Relaxed structures: I41/a ZrGeO4(001) on Pca21 ZrO2(100)

1 cell of ZrGeO4(001) on 1 of ZrO2(100), with [010] along [010]; the film is strained by +4.5% and +4.0% in the plane and −3.2% along its normal. The learned potential PET-MAD placed the film on the substrate, for up to three pairs of terminations. DFT then relaxed up to 6 Å on each side of the interface, with the rest of the substrate held and the rest of the film rigid, and the same atoms of each slab alone.

The strained slab of I41/a ZrGeO4(001) alone (7 Ge, 28 O and 7 Zr atoms), relaxed in r2SCAN+rVV10:
42
Lattice="5.0641 0 0 0 5.0854 0 0 0 30.24" pbc="T T F"
O 2.234 1.333 6.637
O 0.1 3.859 6.637
Ge 1.167 0.053 7.308
Zr 3.699 2.596 7.538
O 4.909 0.965 8.191
O 2.49 4.226 8.191
O 2.547 1.753 9.229
O 4.852 3.439 9.23
Zr 3.701 0.054 9.992
Ge 1.168 2.596 10.013
O 0.338 1.22 10.829
O 1.999 3.973 10.829
O 2.886 1.23 11.72
O 4.515 3.966 11.722
Zr 1.169 0.053 12.566
Ge 3.7 2.597 12.564
O 5.062 1.779 13.412
O 2.333 3.407 13.411
O 2.336 0.865 14.274
O 5.061 4.321 14.272
Ge 3.701 0.053 15.122
Zr 1.167 2.596 15.119
O 4.515 1.422 15.964
O 2.888 3.77 15.965
O 1.983 1.423 16.829
O 0.354 3.772 16.827
Ge 1.168 0.054 17.671
Zr 3.701 2.596 17.673
O 4.865 0.864 18.518
O 2.53 4.322 18.518
O 2.542 1.762 19.409
O 4.857 3.426 19.408
Zr 3.699 0.052 20.243
Ge 1.168 2.595 20.23
O 0.326 1.212 21.008
O 2.009 3.979 21.006
O 2.789 1.268 22.048
O 4.611 3.925 22.051
Zr 1.168 0.052 22.694
Ge 3.7 2.595 22.933
O 4.976 1.526 23.604
O 2.422 3.665 23.602
